Y4SnTe4 (C2/m)

The starting structure is a guess, made by putting other elements into another crystal's structure, and relaxing or resizing it with learned potentials.

Method
The geometry is from r2SCAN (VASP, 450 eV cutoff) under symmetry constraints. Single-point runs followed with LDA (VASP). Values from PBEsol (GPAW) and the machine-learned potential MACE-MPA-0 follow a separate relaxation.

Computing times, on virtual CPUs of a shared Intel Xeon server
Method | k-points | One run
r2SCAN (VASP) | 8×8×8 | not given
r2SCAN (GPAW) | 8×8×8 | 32 min on 8 CPUs
PBEsol (GPAW) | 8×8×8 | 8.3 min on 8 CPUs
LDA (VASP) | 8×8×8 | not given
OFR2 (VASP) | 8×8×8 | not given
MACE-MPA-0 | n/a | under 1 s on 1 CPU
One run is the wall time to compute the 9-atom cell from scratch, at fixed geometry with those k-points, plus any analysis of its bands, orbitals and charges, which differs between methods.

The density of states is a broadened average over interpolated bands, and can be 20% or more from the value at the Fermi level itself.

Structure
data_Y4SnTe4
_symmetry_space_group_name_H-M 'C2/m'
_symmetry_Int_Tables_number 12
_cell_length_a 14.634
_cell_length_b 4.38
_cell_length_c 10.763
_cell_angle_alpha 90
_cell_angle_beta 120.06
_cell_angle_gamma 90
loop_
_atom_site_label
_atom_site_fract_x
_atom_site_fract_y
_atom_site_fract_z
Y1 0.1981 0 0.2994
Y2 0.4063 0 0.101
Sn1 0 0 0
Te1 0.1981 0 0.8007
Te2 0.396 0 0.5987

Properties
Property | Method and value
Formation energy (eV/atom) | r2SCAN gives −1.538, PBEsol gives −1.304, MACE-MPA-0 gives −1.311
Volume per atom (Å³) | r2SCAN gives 33.17, PBEsol gives 31.16, MACE-MPA-0 gives 33.20
Bulk modulus (GPa) | MACE-MPA-0 gives 34
Density of states at E_F (states/eV per atom) | r2SCAN gives 0.06, PBEsol gives 0.17, LDA gives 0.14

It has no band gap in r2SCAN, and the states at the Fermi level are mainly Y d.

Stability
At 0 K, MACE-MPA-0 finds no imaginary vibration in a supercell of 72 atoms.